Relaxed surfaces of TiPt2 (Immm)

Miller indices refer to the conventional cell with roughly a = 2.8 Å, b = 3.8 Å, c = 8.7 Å. A slab's termination, or an adsorbate's site, needn't be the most stable one. Unless it was free, the lattice is the bulk crystal's, which may come from another functional.

A (013) slab (8 Pt and 4 Ti atoms), relaxed in RPBE:
12
Lattice="2.8717 0 0 1.4358 7.1702 0 0 0 21.715" pbc="T T F"
Pt 1.436 3.664 7.27
Pt 2.872 1.166 7.42
Ti 2.872 5.911 7.59
Ti 1.436 1.827 9.695
Pt 2.871 4.162 9.724
Pt 1.436 6.627 9.702
Pt 1.436 0.105 12.013
Pt 2.872 2.57 11.991
Ti 1.436 4.905 12.02
Ti 2.871 0.821 14.125
Pt 2.871 5.567 14.295
Pt 1.436 3.068 14.445

A (013) slab with NH3 added as an adsorbate (3 H, 1 N, 16 Pt and 8 Ti atoms), relaxed in RPBE with the first 12 atoms held:
28
Lattice="5.7434 0 0 1.4358 7.1702 0 0 0 21.715" pbc="T T F"
Pt 1.436 3.664 6.02
Pt 4.308 3.664 6.02
Pt 2.872 1.166 6.17
Pt 5.744 1.166 6.17
Ti 2.872 5.911 6.34
Ti 5.744 5.911 6.34
Ti 1.436 1.827 8.445
Ti 4.307 1.827 8.445
Pt 2.871 4.162 8.474
Pt 5.743 4.162 8.474
Pt 1.436 6.627 8.452
Pt 4.307 6.627 8.452
Pt 2.867 2.567 10.744
Pt 5.746 2.558 10.722
Pt 1.453 0.1 10.774
Pt 4.292 0.107 10.776
Ti 1.437 4.91 10.75
Ti 4.308 4.888 10.753
Ti 5.748 0.793 12.817
Ti 2.874 0.783 13.037
Pt 2.855 5.516 13.015
Pt 5.763 5.525 13.02
Pt 1.423 3.042 13.194
Pt 4.321 3.051 13.175
N 2.883 0.617 15.331
H 2.06 1.094 15.705
H 3.705 1.099 15.702
H 4.322 6.818 15.659
